Relaxed surfaces of Zn8Al8As7S8Bi (Cm)

Miller indices refer to the conventional cell with roughly a = 13.7 Å, b = 7.9 Å, c = 26.0 Å, beta = 100.2°. A slab's termination, or an adsorbate's site, needn't be the most stable one. Unless it was free, the lattice is the bulk crystal's, which may come from another functional.

A (001) slab (32 Al, 28 As, 4 Bi, 32 S and 32 Zn atoms), relaxed in r2SCAN with the first 80 atoms held:
128
Lattice="7.9082 0 0 0.0003 13.6976 0 0 0 40.1298" pbc="T T F"
Zn 5.912 5.718 13.69
Zn 1.958 12.567 13.69
Zn 3.941 2.29 13.789
Zn 7.837 2.301 13.777
Zn 1.926 5.76 13.777
Zn 3.883 9.15 13.777
Zn 7.896 9.139 13.789
Zn 5.88 12.608 13.777
S 1.955 1.161 14.493
S 3.926 4.575 14.493
S 7.867 4.59 14.525
S 5.909 8.01 14.493
S 3.913 11.439 14.525
S 7.88 11.424 14.493
S 5.878 1.172 14.574
S 1.924 8.021 14.574
Al 1.949 1.163 16.842
Al 3.922 4.58 16.842
Al 7.87 4.588 16.842
Al 5.903 8.011 16.842
Al 3.916 11.437 16.842
Al 7.876 11.428 16.842
Al 5.886 1.168 16.896
Al 1.932 8.017 16.896
As 3.911 0.011 17.649
As 7.878 0.018 17.637
As 1.938 3.447 17.631
As 5.9 3.456 17.649
As 3.924 6.867 17.637
As 7.865 6.86 17.649
As 1.946 10.305 17.649
As 5.892 10.296 17.631
Zn 3.916 0.002 20.083
Zn 7.872 0.021 20.093
Zn 1.926 3.454 20.079
Zn 5.911 3.457 20.083
Zn 3.918 6.87 20.093
Zn 7.87 6.85 20.083
Zn 1.957 10.306 20.083
Zn 5.88 10.303 20.079
S 3.923 2.301 20.774
S 7.877 9.15 20.774
S 7.868 2.307 20.887
S 1.936 5.73 20.887
S 5.897 5.727 20.871
S 3.914 9.156 20.887
S 1.944 12.576 20.871
S 5.89 12.579 20.887
Al 3.927 2.299 23.076
Al 7.881 9.147 23.076
Al 7.864 2.299 23.236
Al 1.941 5.738 23.236
Al 5.89 5.731 23.205
Al 3.91 9.148 23.236
Al 1.936 12.58 23.205
Al 5.895 12.587 23.236
As 1.984 1.182 23.932
As 3.923 4.54 23.932
As 5.938 8.031 23.932
As 7.877 11.389 23.932
As 5.851 1.188 24.008
As 7.862 4.593 24.027
As 1.897 8.037 24.008
As 3.908 11.442 24.027
Zn 2.06 1.225 26.362
Zn 3.923 4.452 26.362
Zn 6.014 8.074 26.362
Zn 7.878 11.301 26.362
Zn 5.785 1.226 26.476
Zn 7.854 4.597 26.459
Zn 1.831 8.075 26.476
Zn 3.9 11.446 26.459
S 1.933 3.45 27.185
S 5.887 10.299 27.185
Bi 7.906 0.001 27.254
Bi 3.952 6.85 27.254
S 3.887 -0.001 27.36
S 5.899 3.483 27.36
S 7.841 6.848 27.36
S 1.945 10.332 27.36
Bi 2.431 3.717 7.606
Bi 6.412 10.619 7.731
Zn 1.957 1.194 7.905
Zn 5.714 8.144 7.931
Zn 7.854 4.31 7.958
Zn 5.953 1.137 8.102
Zn 1.84 7.977 8.09
S 3.82 6.86 8.187
S 1.514 10.178 8.207
S 0.001 13.682 8.205
S 5.778 3.398 8.271
S 7.734 6.776 8.289
S 3.994 13.649 8.251
Al 1.971 3.48 10.312
Al 1.896 10.272 10.41
Al 5.891 10.327 10.399
Al 7.88 0.032 10.482
Al 5.895 3.408 10.531
Al 3.856 6.898 10.47
Al 3.946 13.652 10.492
Al 7.826 6.833 10.571
As 0.013 2.316 11.342
S 3.929 2.271 11.32
As 5.812 5.716 11.306
As 3.899 9.174 11.323
As 1.928 12.555 11.289
As 1.927 5.725 11.361
S 7.852 9.115 11.352
As 5.93 12.586 11.381
Al 2.08 3.351 29.451
Al 5.938 10.281 29.46
Al 7.892 6.812 29.649
Al 3.919 0.065 29.679
Al 5.835 3.402 29.663
Al 2.026 10.322 29.662
Al 4.078 6.867 29.923
Al 0.044 13.586 29.926
As 0.013 9.137 30.402
As 0.017 2.322 30.46
As 1.973 5.643 30.501
S 6.023 5.655 30.49
S 2.049 12.514 30.498
As 3.902 2.302 30.627
As 4.016 9.245 30.616
As 5.84 12.478 30.572
Zn 0.825 4.058 31.863
Zn 5.144 10.786 32.255
Zn 7.118 9.611 32.718
